Relaxed structures: Co(0001) on AlF3(01−12) (rhombohedral trifluoride structure)

The metal film is strained to fit the substrate, and the learned potential PET-MAD placed it. DFT then relaxed the substrate's upper half and the film's two nearest planes, with the rest of the film rigid.

The substrate's slab alone (18 Al and 54 F atoms), relaxed in r2SCAN+rVV10:
72
Lattice="4.8015 0 0 0 15.0066 0 0 0 29.2794" pbc="T T F"
F 2.884 2.199 5.5
F 2.884 7.201 5.5
F 2.884 12.204 5.5
F 1.29 0.629 6.813
F 1.29 5.631 6.813
F 1.29 10.633 6.813
F 0.893 3.173 6.856
F 0.893 8.175 6.856
F 0.893 13.177 6.856
Al 2.368 2.099 7.082
Al 2.368 7.102 7.082
Al 2.368 12.104 7.082
Al 0.002 4.584 7.382
Al 0.002 9.586 7.382
Al 0.002 14.588 7.382
F 3.769 0.99 7.54
F 3.769 5.992 7.54
F 3.769 10.994 7.54
F 3.357 3.596 7.564
F 3.357 8.598 7.564
F 3.357 13.6 7.564
F 1.941 2.004 8.924
F 1.941 7.006 8.924
F 1.941 12.009 8.924
F 0.547 4.514 9.027
F 0.547 9.516 9.027
F 0.547 14.518 9.027
F 3.358 0.427 10.357
F 3.844 2.929 10.357
F 3.358 5.43 10.357
F 3.844 7.931 10.357
F 3.358 10.432 10.357
F 3.844 12.933 10.357
Al 2.401 1.911 10.707
Al 0 4.412 10.707
Al 2.401 6.913 10.707
Al 0 9.414 10.707
Al 2.401 11.915 10.707
Al 0 14.417 10.707
F 0.966 0.895 11.068
F 1.444 3.383 11.068
F 0.966 5.898 11.068
F 1.444 8.385 11.068
F 0.966 10.9 11.068
F 1.444 13.387 11.068
F 2.958 1.808 12.387
F 2.958 6.81 12.387
F 2.958 11.813 12.387
F 4.345 4.319 12.489
F 4.345 9.321 12.489
F 4.345 14.323 12.489
F 0.964 2.727 13.849
F 0.964 7.729 13.849
F 0.964 12.731 13.849
F 1.375 0.33 13.872
F 1.375 5.332 13.872
F 1.375 10.334 13.872
Al 2.411 1.738 14.03
Al 2.411 6.74 14.03
Al 2.411 11.742 14.03
Al 4.777 4.222 14.332
Al 4.777 9.224 14.332
Al 4.777 14.227 14.332
F 3.696 0.689 14.602
F 3.302 3.147 14.559
F 3.696 5.692 14.602
F 3.302 8.15 14.559
F 3.696 10.694 14.602
F 3.302 13.152 14.559
F 0.492 4.124 15.913
F 0.492 9.126 15.913
F 0.492 14.129 15.913

The strained film alone (56 Co atoms), relaxed in r2SCAN+rVV10:
56
Lattice="4.8015 0 0 0 15.0066 0 0 0 29.2794" pbc="T T F"
Co 2.266 1.33 18.182
Co 4.667 1.33 18.182
Co 1.237 3.474 18.182
Co 3.638 3.474 18.182
Co 0.208 5.617 18.182
Co 2.609 5.617 18.182
Co 1.58 7.761 18.182
Co 3.981 7.761 18.182
Co 0.551 9.905 18.182
Co 2.952 9.905 18.182
Co 1.923 12.049 18.182
Co 4.324 12.049 18.182
Co 0.894 14.192 18.182
Co 3.295 14.193 18.182
Co 1.106 0.563 20.127
Co 3.507 0.563 20.127
Co 0.077 2.706 20.127
Co 2.478 2.706 20.127
Co 1.449 4.85 20.127
Co 3.85 4.85 20.127
Co 0.42 6.994 20.127
Co 2.821 6.994 20.127
Co 1.792 9.138 20.127
Co 4.193 9.138 20.127
Co 0.763 11.282 20.127
Co 3.164 11.282 20.127
Co 2.135 13.425 20.127
Co 4.536 13.425 20.127
Co 2.239 1.341 22.181
Co 4.64 1.341 22.181
Co 1.21 3.485 22.181
Co 3.611 3.485 22.181
Co 0.182 5.629 22.181
Co 2.582 5.629 22.181
Co 1.553 7.772 22.181
Co 3.954 7.772 22.181
Co 0.524 9.916 22.181
Co 2.925 9.916 22.181
Co 1.896 12.06 22.181
Co 4.297 12.06 22.181
Co 0.867 14.204 22.181
Co 3.268 14.204 22.181
Co 0.982 0.626 24.185
Co 3.383 0.626 24.185
Co 2.354 2.77 24.185
Co 4.754 2.77 24.185
Co 1.325 4.914 24.185
Co 3.725 4.914 24.185
Co 0.296 7.058 24.185
Co 2.697 7.058 24.185
Co 1.668 9.201 24.185
Co 4.069 9.201 24.185
Co 0.639 11.345 24.185
Co 3.04 11.345 24.185
Co 2.011 13.489 24.185
Co 4.412 13.489 24.185
